Relaxed structures: Pbam Bi2Al4O9(100) on F-43m InP(110)

1 cell of Bi2Al4O9(100) on 2 of InP(110), with [001] along [001]; the film is strained by +3.7% and +2.8% in the plane and −2.4% along its normal. The learned potential PET-MAD placed the film on the substrate, for up to three pairs of terminations. DFT then relaxed up to 6 Å on each side of the interface, with the rest of the substrate held and the rest of the film rigid, and the same atoms of each slab alone.

The strained slab of Pbam Bi2Al4O9(100) alone (20 Al, 10 Bi and 45 O atoms), relaxed in r2SCAN+rVV10:
75
Lattice="0 5.886 0 -8.3241 0 0 0 0 33.6" pbc="T T F"
Bi -2.611 2.366 6.878
O -3.472 3.838 7.947
O -0.873 2.507 8
O -3.049 0.946 8.34
O -0.778 5.357 8.273
Al -3.7 5.277 8.902
Al -1.054 0.985 9.095
Al -1.066 3.939 9.256
O -5.313 5.451 9.452
O -7.92 0.848 10.242
O -2.443 4.99 10.22
O -1.769 2.316 10.294
O -7.894 3.898 10.282
Al -6.787 5.33 10.366
Bi -4.007 2.31 10.575
Bi -8.184 2.34 11.766
O -6.015 2.296 11.933
O -6.201 5.244 12.025
Al -2.747 5.194 11.989
O -3.765 0.795 12.097
O -3.778 3.738 12.205
Al -5.513 0.742 13.049
Al -5.511 3.837 13.043
O -1.357 5.239 13.053
O -7.23 0.807 13.987
O -7.221 3.796 13.996
O -4.972 2.282 14.148
Al -8.313 5.244 14.137
O -4.798 5.226 14.088
Bi -2.801 2.306 14.296
Bi -6.964 2.306 15.558
O -0.813 2.291 15.7
Al -4.147 5.242 15.719
O -0.636 5.235 15.772
O -3.066 0.807 15.864
O -3.058 3.792 15.857
Al -1.352 0.755 16.805
Al -1.35 3.842 16.812
O -5.516 5.241 16.803
O -7.956 3.78 17.745
O -7.963 0.799 17.754
O -2.076 5.248 17.836
O -1.9 2.307 17.911
Al -6.88 5.232 17.892
Bi -4.068 2.29 18.047
Bi -8.229 2.286 19.316
O -6.062 2.297 19.46
O -6.243 5.239 19.53
Al -2.718 5.235 19.471
O -3.802 0.802 19.606
O -3.793 3.78 19.62
Al -5.513 0.742 20.561
Al -5.511 3.837 20.556
O -1.357 5.239 20.565
O -7.25 0.815 21.474
O -7.248 3.771 21.472
Al -8.291 5.236 21.615
O -4.813 5.234 21.582
O -5.005 2.289 21.666
Bi -2.834 2.293 21.853
Bi -6.995 2.295 23.039
O -0.912 2.292 23.328
O -3.106 3.818 23.349
Al -4.228 5.234 23.251
O -3.112 0.768 23.35
O -0.343 5.233 23.367
O -5.716 5.226 24.166
Al -1.617 0.798 24.432
Al -1.61 3.792 24.435
Al -7.35 5.234 24.663
O -7.878 0.857 25.383
O -7.888 3.728 25.387
O -1.963 5.238 25.362
O -1.888 2.293 25.595
Bi -0.168 2.287 26.725
